Relaxed structures from a DFT study of dicobalt hexacarbonyl tert-butylacetylene adsorbed on hydroxylated α-Al2O3(0001), with 15.3 bridging OH per nm²

They can include metastable forms and reference structures, such as a clean host or a free molecule. Learned potentials proposed many of the starting structures, and made any amorphous part.

A slab (Al49C12Co2H31O90), relaxed in r2SCAN+rVV10 with the first 35 atoms held:
184
Lattice="12.5758 0 0 -6.2879 10.891 0 0 0 31" pbc="T T F"
Al 0.001 0 5
Al 8.085 1.556 5
Al 3.594 3.112 5
Al -0.897 4.668 5
Al 7.187 6.224 5
Al 2.696 7.78 5
Al -1.796 9.335 5
O 11.002 0.59 5.137
O 1.299 1.069 5.137
O 3.871 1.453 5.137
O 6.511 2.146 5.137
O 9.383 2.625 5.137
O -0.621 3.009 5.137
O 2.019 3.702 5.137
O 4.892 4.181 5.137
O 7.464 4.565 5.137
O -2.472 5.258 5.137
O 0.401 5.737 5.137
O 2.972 6.121 5.137
O 5.612 6.814 5.137
O -4.091 7.293 5.137
O -1.519 7.677 5.137
O 1.121 8.369 5.137
O 3.994 8.848 5.137
O 6.565 9.233 5.137
O -3.37 9.925 5.137
O -0.498 10.404 5.137
O 2.074 10.789 5.137
Al 5.391 1.038 6.002
Al 0.899 2.594 6.002
Al 8.984 4.149 6.002
Al 4.492 5.705 6.002
Al 0.001 7.261 6.002
Al -4.49 8.817 6.002
Al 3.594 10.373 6.002
Al 2.695 0.52 6.28
Al 10.78 2.075 6.281
Al 6.289 3.631 6.281
Al 1.798 5.187 6.281
Al -2.694 6.742 6.281
Al 5.39 8.298 6.281
Al 0.899 9.854 6.28
O 4.274 0.065 7.281
O 6.788 0.56 7.278
O 9.597 0.933 7.278
O -0.216 1.622 7.279
O 2.298 2.115 7.277
O 5.106 2.489 7.279
O 7.868 3.177 7.282
O 10.381 3.671 7.278
O 0.614 4.045 7.28
O 3.377 4.733 7.28
O 5.891 5.227 7.279
O 8.699 5.601 7.28
O -1.114 6.288 7.282
O 1.399 6.782 7.279
O 4.208 7.155 7.279
O 6.971 7.845 7.282
O -3.092 8.339 7.279
O -0.283 8.711 7.277
O 2.479 9.4 7.279
O 4.993 9.894 7.277
O -4.774 10.268 7.279
Al 0.001 0 8.146
Al 3.594 3.111 8.15
Al -1.794 9.333 8.145
Al 8.086 1.555 8.152
Al -0.898 4.665 8.153
Al 7.187 6.221 8.154
Al 2.697 7.778 8.152
Al 5.388 1.039 8.611
Al 0.895 2.597 8.611
Al 8.979 4.15 8.613
Al 4.489 5.707 8.614
Al 0.001 7.259 8.611
Al -4.495 8.817 8.611
Al 3.591 10.372 8.611
O 8.36 0.122 9.462
O 11.186 0.482 9.46
O 1.112 0.967 9.464
O 3.869 1.677 9.462
O 6.692 2.034 9.471
O 9.195 2.521 9.468
O -0.625 3.231 9.464
O 2.205 3.589 9.466
O 4.707 4.077 9.466
O 7.461 4.79 9.467
O -2.288 5.144 9.47
O 0.213 5.63 9.469
O 2.97 6.343 9.465
O 5.797 6.702 9.471
O 8.299 7.189 9.469
O -1.52 7.899 9.461
O 1.305 8.256 9.465
O 3.806 8.74 9.462
O 6.565 9.457 9.464
O -3.191 9.811 9.475
O -0.682 10.295 9.46
Al 2.692 0.521 10.381
Al 10.777 2.073 10.388
Al 6.289 3.631 10.394
Al 1.798 5.184 10.391
Al -2.693 6.74 10.383
Al 5.387 8.296 10.391
Al 0.905 9.852 10.384
Al 12.548 0.017 10.711
Al 8.06 1.575 10.726
Al 3.574 3.135 10.719
Al -0.918 4.686 10.728
Al 7.165 6.247 10.728
Al 2.673 7.797 10.725
Al -1.805 9.349 10.708
O 6.935 0.442 11.608
H 4.842 0.609 11.632
O 9.603 1.101 11.567
O -0.423 1.536 11.632
O 2.452 1.998 11.612
H 0.325 2.158 11.645
O 5.11 2.66 11.576
O 7.662 3.098 11.631
O -2.042 3.554 11.616
H 8.416 3.711 11.65
O 0.625 4.204 11.561
O 3.168 4.652 11.628
O 6.041 5.114 11.613
O 8.711 5.771 11.566
O -1.319 6.213 11.63
O 1.542 6.667 11.607
H -0.556 6.816 11.645
O 4.213 7.323 11.571
O 6.761 7.769 11.633
O -2.93 8.23 11.619
O -0.271 8.878 11.566
O 2.272 9.32 11.622
O 5.122 9.783 11.581
H 3.027 9.932 11.646
O -4.781 10.454 11.591
O -2.2 10.884 11.599
H 3.917 5.27 11.659
H 7.502 8.396 11.664
H 7.313 0.152 12.442
H 2.859 1.733 12.441
H -1.644 3.266 12.441
H 6.418 4.833 12.45
H 1.913 6.385 12.446
H -2.499 7.903 12.413
H 9.766 1.348 12.476
H 5.243 2.953 12.478
H 0.824 4.377 12.481
H 8.891 5.994 12.479
H 4.384 7.571 12.48
H -0.063 9.112 12.47
H 5.436 9.531 12.451
H -4.728 10.834 12.471
H -2.966 10.235 13.257
H -4.251 7.516 13.968
H -1.602 7.549 14.34
C -3.152 10.209 14.327
O 1.157 2.714 14.548
O 5.659 9.586 14.602
O 0.435 10.112 14.632
O 4.507 2.886 14.764
C 1.412 1.661 14.914
C 8.301 7.265 15.032
C 6.62 10.098 14.96
C -0.548 10.469 15.101
C 4.385 1.823 15.172
H 8.421 6.185 15.15
C -1.8 7.42 15.408
H 7.313 7.532 15.41
C -3.202 9.443 15.42
Co 1.769 0.02 15.526
H -1.776 6.35 15.623
Co 4.216 0.144 15.726
C -3.167 7.995 15.812
H -0.994 7.898 15.967
C 1.439 0.084 17.275
C -3.378 7.801 17.312
C 4.456 0.104 17.497
H -3.353 6.738 17.559
H -4.345 8.199 17.624
H -2.597 8.301 17.888
O 1.239 0.121 18.399
O 4.631 0.071 18.626

A slab (Al49C12Co2H31O90), relaxed in r2SCAN+rVV10 with the first 35 atoms held:
184
Lattice="12.5758 0 0 -6.2879 10.891 0 0 0 31" pbc="T T F"
Al 0.001 0 5
Al 8.085 1.556 5
Al 3.594 3.112 5
Al -0.897 4.668 5
Al 7.187 6.224 5
Al 2.696 7.78 5
Al -1.796 9.335 5
O 11.002 0.59 5.137
O 1.299 1.069 5.137
O 3.871 1.453 5.137
O 6.511 2.146 5.137
O 9.383 2.625 5.137
O -0.621 3.009 5.137
O 2.019 3.702 5.137
O 4.892 4.181 5.137
O 7.464 4.565 5.137
O -2.472 5.258 5.137
O 0.401 5.737 5.137
O 2.972 6.121 5.137
O 5.612 6.814 5.137
O -4.091 7.293 5.137
O -1.519 7.677 5.137
O 1.121 8.369 5.137
O 3.994 8.848 5.137
O 6.565 9.233 5.137
O -3.37 9.925 5.137
O -0.498 10.404 5.137
O 2.074 10.789 5.137
Al 5.391 1.038 6.002
Al 0.899 2.594 6.002
Al 8.984 4.149 6.002
Al 4.492 5.705 6.002
Al 0.001 7.261 6.002
Al -4.49 8.817 6.002
Al 3.594 10.373 6.002
Al 2.696 0.52 6.28
Al 10.779 2.074 6.28
Al 6.289 3.631 6.282
Al 1.797 5.186 6.281
Al -2.694 6.742 6.281
Al 5.391 8.298 6.281
Al 0.898 9.856 6.281
O 4.274 0.067 7.28
O 6.789 0.561 7.277
O 9.599 0.933 7.278
O -0.214 1.62 7.279
O 2.298 2.116 7.277
O 5.106 2.491 7.278
O 7.869 3.177 7.282
O 10.381 3.67 7.277
O 0.613 4.045 7.28
O 3.375 4.736 7.283
O 5.889 5.228 7.279
O 8.7 5.6 7.28
O -1.114 6.287 7.281
O 1.398 6.782 7.282
O 4.206 7.155 7.28
O 6.972 7.843 7.282
O -3.089 8.337 7.279
O -0.284 8.71 7.278
O 2.478 9.401 7.279
O 4.994 9.893 7.276
O -4.772 10.267 7.278
Al -0.901 4.664 8.149
Al 2.695 7.782 8.149
Al -1.794 9.337 8.149
Al -6.284 10.887 8.147
Al 8.086 1.554 8.156
Al 3.595 3.112 8.151
Al 7.187 6.22 8.154
Al 5.39 1.042 8.612
Al 0.897 2.591 8.61
Al 8.976 4.146 8.613
Al 4.487 5.71 8.614
Al 0.001 7.261 8.608
Al -4.488 8.813 8.613
Al 3.592 10.375 8.609
O 8.364 0.13 9.456
O 11.193 0.474 9.46
O 1.119 0.962 9.464
O 3.869 1.684 9.46
O 6.693 2.042 9.469
O 9.199 2.52 9.469
O -0.627 3.221 9.461
O 2.201 3.592 9.464
O 4.701 4.083 9.469
O 7.46 4.791 9.466
O -2.29 5.137 9.47
O 0.205 5.629 9.474
O 2.961 6.35 9.474
O 5.796 6.704 9.47
O 8.303 7.186 9.471
O -1.514 7.883 9.468
O 1.3 8.263 9.474
O 3.813 8.74 9.455
O 6.571 9.453 9.463
O -3.18 9.801 9.472
O -0.68 10.295 9.453
Al 2.708 0.515 10.377
Al 10.779 2.053 10.389
Al 6.285 3.634 10.397
Al 1.787 5.188 10.378
Al -2.691 6.733 10.388
Al 5.395 8.295 10.392
Al 0.906 9.887 10.396
Al 12.564 0.008 10.713
Al 8.066 1.589 10.736
Al 3.565 3.146 10.723
Al -0.935 4.645 10.72
Al 7.168 6.246 10.727
Al 2.686 7.82 10.712
Al -1.776 9.329 10.717
O 6.921 0.476 11.582
H 4.87 0.593 11.614
O 9.607 1.088 11.562
O -0.413 1.525 11.63
O 2.451 2 11.612
H 0.343 2.135 11.64
O 5.099 2.68 11.58
O 7.662 3.11 11.631
O 10.528 3.524 11.615
O 0.625 4.223 11.551
O 3.143 4.679 11.621
O 6.035 5.122 11.609
O 8.711 5.769 11.572
O 1.488 6.731 11.619
O 4.205 7.322 11.574
O 6.764 7.765 11.632
O -2.902 8.215 11.625
O -0.25 9.003 11.64
O 2.289 9.339 11.603
O 5.135 9.778 11.583
H 3.036 9.959 11.639
O -4.76 10.442 11.584
O -2.185 10.884 11.571
H 8.408 3.732 11.654
H 3.898 5.292 11.658
O -1.335 6.156 11.651
H -0.492 6.625 11.667
H 7.501 8.398 11.666
H 0.188 8.179 11.873
H 7.169 0.115 12.436
H 2.851 1.735 12.445
H -1.663 3.246 12.449
H -2.474 7.919 12.433
H 9.768 1.307 12.479
H 5.24 2.965 12.484
H 0.848 4.292 12.478
H 6.399 4.847 12.454
H 8.876 6.02 12.481
H 1.853 6.431 12.457
H 4.374 7.583 12.48
H 5.446 9.53 12.455
H -4.682 10.784 12.477
H -2.8 10.417 13.257
H -4 7.649 14.039
H -1.324 7.924 14.282
C -2.999 10.401 14.329
O 1.102 2.772 14.516
O 5.856 9.54 14.56
O 4.442 3.161 14.729
O 0.639 10.592 14.769
C 1.414 1.738 14.892
C -5.797 10.111 14.93
C -3.956 7.403 15.104
C 4.373 2.098 15.152
H 8.813 6.333 15.218
C -0.401 10.853 15.166
C -1.478 7.724 15.346
C -3.001 9.645 15.43
Co 1.863 0.126 15.513
H -1.386 6.648 15.511
H 7.638 7.613 15.53
Co 4.296 0.422 15.729
C -2.858 8.205 15.824
H -0.681 8.222 15.9
C 1.509 0.163 17.258
C -2.979 8.003 17.331
C 4.507 0.422 17.503
H -2.883 6.944 17.577
H -3.948 8.349 17.696
H -2.197 8.546 17.864
O 1.29 0.181 18.378
O 4.657 0.417 18.635

A slab (Al49C12Co2H31O90), relaxed in r2SCAN+rVV10 with the first 35 atoms held:
184
Lattice="12.5758 0 0 -6.2879 10.891 0 0 0 31" pbc="T T F"
Al 0.001 0 5
Al 8.085 1.556 5
Al 3.594 3.112 5
Al -0.897 4.668 5
Al 7.187 6.224 5
Al 2.696 7.78 5
Al -1.796 9.335 5
O 11.002 0.59 5.137
O 1.299 1.069 5.137
O 3.871 1.453 5.137
O 6.511 2.146 5.137
O 9.383 2.625 5.137
O -0.621 3.009 5.137
O 2.019 3.702 5.137
O 4.892 4.181 5.137
O 7.464 4.565 5.137
O -2.472 5.258 5.137
O 0.401 5.737 5.137
O 2.972 6.121 5.137
O 5.612 6.814 5.137
O -4.091 7.293 5.137
O -1.519 7.677 5.137
O 1.121 8.369 5.137
O 3.994 8.848 5.137
O 6.565 9.233 5.137
O -3.37 9.925 5.137
O -0.498 10.404 5.137
O 2.074 10.789 5.137
Al 5.391 1.038 6.002
Al 0.899 2.594 6.002
Al 8.984 4.149 6.002
Al 4.492 5.705 6.002
Al 0.001 7.261 6.002
Al -4.49 8.817 6.002
Al 3.594 10.373 6.002
Al 2.696 0.52 6.281
Al 10.78 2.075 6.281
Al 6.289 3.631 6.281
Al 1.798 5.187 6.281
Al -2.694 6.743 6.28
Al 5.39 8.299 6.28
Al 0.899 9.854 6.281
O 4.275 0.065 7.282
O 6.788 0.559 7.278
O 9.597 0.934 7.279
O -0.215 1.622 7.28
O 2.298 2.115 7.278
O 5.107 2.489 7.279
O 7.869 3.178 7.282
O 10.381 3.672 7.28
O 0.615 4.045 7.279
O 3.378 4.733 7.28
O 5.892 5.227 7.278
O 8.701 5.601 7.279
O -1.116 6.287 7.283
O 1.399 6.781 7.278
O 4.207 7.156 7.279
O 6.969 7.846 7.278
O -3.092 8.34 7.277
O -0.283 8.712 7.278
O 2.479 9.4 7.279
O 4.992 9.894 7.277
O -4.775 10.268 7.28
Al 0 0 8.15
Al 7.189 6.225 8.143
Al 8.085 1.553 8.153
Al 3.595 3.11 8.153
Al -0.895 4.665 8.152
Al 2.696 7.778 8.151
Al -1.794 9.334 8.151
Al 5.388 1.039 8.614
Al 0.899 2.594 8.612
Al 8.979 4.149 8.611
Al 4.487 5.704 8.611
Al 0 7.261 8.612
Al -4.493 8.823 8.61
Al 3.59 10.373 8.611
O 8.359 0.12 9.461
O 11.19 0.477 9.46
O 1.115 0.963 9.467
O 3.869 1.677 9.464
O 6.697 2.034 9.47
O 9.197 2.521 9.468
O -0.625 3.232 9.46
O 2.207 3.59 9.465
O 4.707 4.076 9.467
O 7.464 4.79 9.466
O -2.296 5.142 9.482
O 0.212 5.629 9.467
O 2.971 6.344 9.464
O 5.794 6.704 9.464
O 8.298 7.195 9.459
O -1.52 7.9 9.46
O 1.307 8.257 9.465
O 3.807 8.744 9.466
O 6.563 9.455 9.464
O -3.186 9.812 9.472
O -0.683 10.299 9.466
Al 2.699 0.519 10.392
Al 10.782 2.07 10.376
Al 6.288 3.627 10.39
Al 1.801 5.184 10.388
Al -2.692 6.747 10.377
Al 5.386 8.3 10.388
Al 0.902 9.853 10.39
Al 12.556 0.019 10.72
Al 8.067 1.574 10.729
Al 3.575 3.131 10.727
Al -0.914 4.684 10.726
Al 7.154 6.244 10.703
Al 2.671 7.798 10.723
Al -1.812 9.363 10.724
O 9.616 1.097 11.548
O 6.939 0.446 11.61
O -0.42 1.543 11.622
O 2.442 2.001 11.608
H 0.34 2.149 11.643
O 5.116 2.657 11.568
O 7.666 3.099 11.631
O -2.031 3.55 11.628
O 0.63 4.205 11.554
O 3.168 4.652 11.629
O 6.039 5.113 11.606
O 8.688 5.815 11.589
O -1.317 6.207 11.628
O 1.541 6.668 11.604
H -0.553 6.81 11.643
O 4.214 7.324 11.569
O 6.764 7.767 11.625
O -2.914 8.22 11.631
H 7.5 8.402 11.639
O -0.271 8.879 11.559
O 2.274 9.32 11.627
O 5.137 9.783 11.606
H 3.028 9.933 11.642
O -4.768 10.428 11.571
O -2.22 10.88 11.628
H 4.819 0.607 11.655
H 8.424 3.703 11.653
H 3.922 5.265 11.66
H 7.306 0.157 12.449
H -1.594 3.198 12.41
H 6.423 4.813 12.433
H 8.731 6.297 12.417
H 1.907 6.387 12.446
H -2.429 7.914 12.403
H 5.512 9.515 12.449
H 9.838 1.234 12.469
H 2.812 1.734 12.452
H 5.296 2.868 12.485
H 0.842 4.356 12.474
H 4.375 7.581 12.476
H -0.085 9.06 12.48
H -4.601 10.687 12.477
H 9.684 4.832 13.226
H 6.82 6.407 13.989
H -3.8 8 14.043
C 9.592 4.931 14.298
O -0.376 7.547 14.54
O 6.421 2.955 14.626
O 10.397 1.242 14.669
O 0.431 3.306 14.708
C 7.454 3.236 15.034
C -0.871 6.618 14.99
C 9.881 2.177 15.084
C -0.367 4.022 15.11
C 6.76 6.474 15.077
C -3.874 8.034 15.132
C 9.059 5.591 15.334
H 6.104 7.315 15.318
H -4.55 8.854 15.388
H 6.302 5.568 15.475
Co 9.043 3.638 15.643
Co -1.609 5.175 15.646
H -2.894 8.265 15.551
C 8.142 6.723 15.704
C 8 6.851 17.219
C 8.809 3.498 17.405
C -1.408 5.418 17.404
H 7.332 7.68 17.46
H 7.581 5.942 17.653
H -3.612 7.046 17.69
O 8.668 3.401 18.535
O -1.273 5.572 18.527

A slab (Al49C12Co2H31O90), relaxed in r2SCAN+rVV10 with the first 35 atoms held:
184
Lattice="12.5758 0 0 -6.2879 10.891 0 0 0 31" pbc="T T F"
Al 0.001 0 5
Al 8.085 1.556 5
Al 3.594 3.112 5
Al -0.897 4.668 5
Al 7.187 6.224 5
Al 2.696 7.78 5
Al -1.796 9.335 5
O 11.002 0.59 5.137
O 1.299 1.069 5.137
O 3.871 1.453 5.137
O 6.511 2.146 5.137
O 9.383 2.625 5.137
O -0.621 3.009 5.137
O 2.019 3.702 5.137
O 4.892 4.181 5.137
O 7.464 4.565 5.137
O -2.472 5.258 5.137
O 0.401 5.737 5.137
O 2.972 6.121 5.137
O 5.612 6.814 5.137
O -4.091 7.293 5.137
O -1.519 7.677 5.137
O 1.121 8.369 5.137
O 3.994 8.848 5.137
O 6.565 9.233 5.137
O -3.37 9.925 5.137
O -0.498 10.404 5.137
O 2.074 10.789 5.137
Al 5.391 1.038 6.002
Al 0.899 2.594 6.002
Al 8.984 4.149 6.002
Al 4.492 5.705 6.002
Al 0.001 7.261 6.002
Al -4.49 8.817 6.002
Al 3.594 10.373 6.002
Al 2.695 0.52 6.28
Al 10.78 2.075 6.28
Al 6.289 3.631 6.282
Al 1.797 5.187 6.281
Al -2.694 6.742 6.281
Al 5.39 8.298 6.281
Al 0.899 9.854 6.28
O 4.274 0.065 7.281
O 6.789 0.56 7.278
O 9.597 0.933 7.277
O -0.216 1.622 7.278
O 2.298 2.116 7.277
O 5.106 2.489 7.279
O 7.868 3.178 7.282
O 10.381 3.671 7.278
O 0.615 4.045 7.28
O 3.377 4.733 7.281
O 5.89 5.227 7.279
O 8.699 5.601 7.28
O -1.114 6.289 7.282
O 1.399 6.782 7.279
O 4.208 7.155 7.279
O 6.971 7.845 7.282
O -3.092 8.338 7.279
O -0.283 8.711 7.278
O 2.478 9.4 7.28
O 4.992 9.893 7.276
O -4.774 10.268 7.279
Al 0 0 8.146
Al -1.795 9.333 8.145
Al 8.087 1.555 8.151
Al 3.594 3.111 8.152
Al -0.898 4.666 8.153
Al 7.187 6.222 8.155
Al 2.697 7.777 8.152
Al 5.388 1.04 8.61
Al 0.895 2.597 8.611
Al 8.979 4.151 8.613
Al 4.489 5.706 8.614
Al -0.001 7.259 8.611
Al -4.495 8.817 8.612
Al 3.592 10.372 8.61
O 8.362 0.121 9.462
O 11.186 0.481 9.458
O 1.113 0.965 9.461
O 3.867 1.677 9.462
O 6.694 2.033 9.47
O 9.196 2.521 9.466
O -0.625 3.233 9.463
O 2.203 3.589 9.47
O 4.705 4.076 9.468
O 7.461 4.79 9.466
O -2.29 5.146 9.471
O 0.213 5.631 9.469
O 2.97 6.342 9.466
O 5.796 6.702 9.47
O 8.298 7.191 9.47
O -1.521 7.899 9.463
O 1.305 8.256 9.467
O 3.805 8.741 9.464
O 6.563 9.456 9.463
O -3.19 9.811 9.473
O -0.68 10.297 9.46
Al 2.69 0.521 10.379
Al 10.78 2.073 10.388
Al 6.29 3.631 10.392
Al 1.797 5.183 10.392
Al -2.697 6.74 10.391
Al 5.389 8.296 10.391
Al 0.907 9.854 10.38
Al 12.55 0.018 10.71
Al 8.064 1.58 10.724
Al 3.574 3.133 10.724
Al -0.923 4.687 10.726
Al 7.164 6.246 10.73
Al 2.673 7.796 10.724
Al -1.806 9.346 10.708
O 6.945 0.441 11.614
H 4.841 0.624 11.613
O 9.604 1.1 11.567
O -0.424 1.535 11.622
O 2.446 1.998 11.61
H 0.321 2.158 11.648
O 5.114 2.651 11.568
O 7.661 3.099 11.628
O -2.044 3.553 11.612
O 0.62 4.209 11.565
O 3.169 4.649 11.635
O 6.036 5.112 11.612
O 8.706 5.779 11.573
O -1.319 6.213 11.63
O 1.546 6.666 11.612
H -0.557 6.817 11.645
O 4.213 7.321 11.57
O 6.757 7.769 11.635
O -2.928 8.235 11.627
O -0.268 8.88 11.565
O 2.275 9.321 11.627
O 5.122 9.785 11.582
H 3.034 9.93 11.642
O -4.777 10.446 11.581
O -2.193 10.889 11.589
H 8.413 3.715 11.657
H 3.924 5.263 11.659
H 7.503 8.39 11.668
H 7.374 0.145 12.422
H -1.66 3.277 12.448
H 1.935 6.377 12.441
H -2.508 7.899 12.424
H 9.785 1.341 12.475
H 2.809 1.736 12.46
H 5.281 2.916 12.473
H 0.781 4.429 12.482
H 6.409 4.835 12.452
H 8.851 6.031 12.485
H 4.39 7.566 12.477
H -0.076 9.129 12.468
H 5.439 9.549 12.454
H -4.707 10.768 12.482
H -2.886 10.541 13.281
C -3.107 10.6 14.35
H -0.234 10.773 14.25
O 0.467 2.64 14.487
O 8.443 7.109 14.504
H -1.126 8.324 14.518
O 5.509 10.37 14.643
O 4.782 3.091 14.679
C 1.362 2.047 14.879
C -4.23 8.163 14.939
C 4 2.33 15.03
C 6.572 10.149 15.005
C -0.078 10.751 15.332
H 0.907 10.326 15.54
C -2.496 10.393 15.524
Co 2.782 1.195 15.554
C -1.006 8.442 15.599
Co -4.367 9.781 15.588
H 6.202 0.888 15.694
H -0.009 8.088 15.871
C -1.166 9.911 16.022
H -1.74 7.808 16.097
C 2.715 1.501 17.308
C -4.533 9.485 17.34
C -1.033 10.03 17.537
H 5.157 0.178 17.857
H -0.053 9.669 17.858
H -1.795 9.44 18.049
O 2.676 1.682 18.435
O -4.629 9.283 18.46

The free adsorbate (C12Co2H10O6), relaxed in r2SCAN+rVV10:
30
C12Co2H10O6
C 1.445 -2.078 -0.301
C 0.065 -1.515 0.069
C -1.014 -2.28 -0.713
C -0.171 -1.688 1.568
C 0.014 -0.073 -0.34
C 0.018 0.716 -1.426
Co 1.156 1.504 -0.064
C 1.411 1.483 1.701
O 1.582 1.463 2.83
C 1.332 3.206 -0.57
O 1.445 4.29 -0.91
C 2.702 0.92 -0.635
O 3.714 0.561 -1.028
Co -1.286 1.389 -0.155
C -2.744 0.62 -0.74
O -3.706 0.145 -1.136
C -1.604 1.421 1.598
O -1.799 1.439 2.723
C -1.617 3.036 -0.759
O -1.83 4.081 -1.168
H 1.468 -3.15 -0.097
H 2.231 -1.604 0.288
H 1.664 -1.925 -1.36
H -0.886 -2.15 -1.789
H -0.945 -3.345 -0.484
H -2.013 -1.942 -0.439
H 0.57 -1.138 2.15
H -1.163 -1.333 1.851
H -0.099 -2.743 1.838
H 0.061 0.688 -2.503
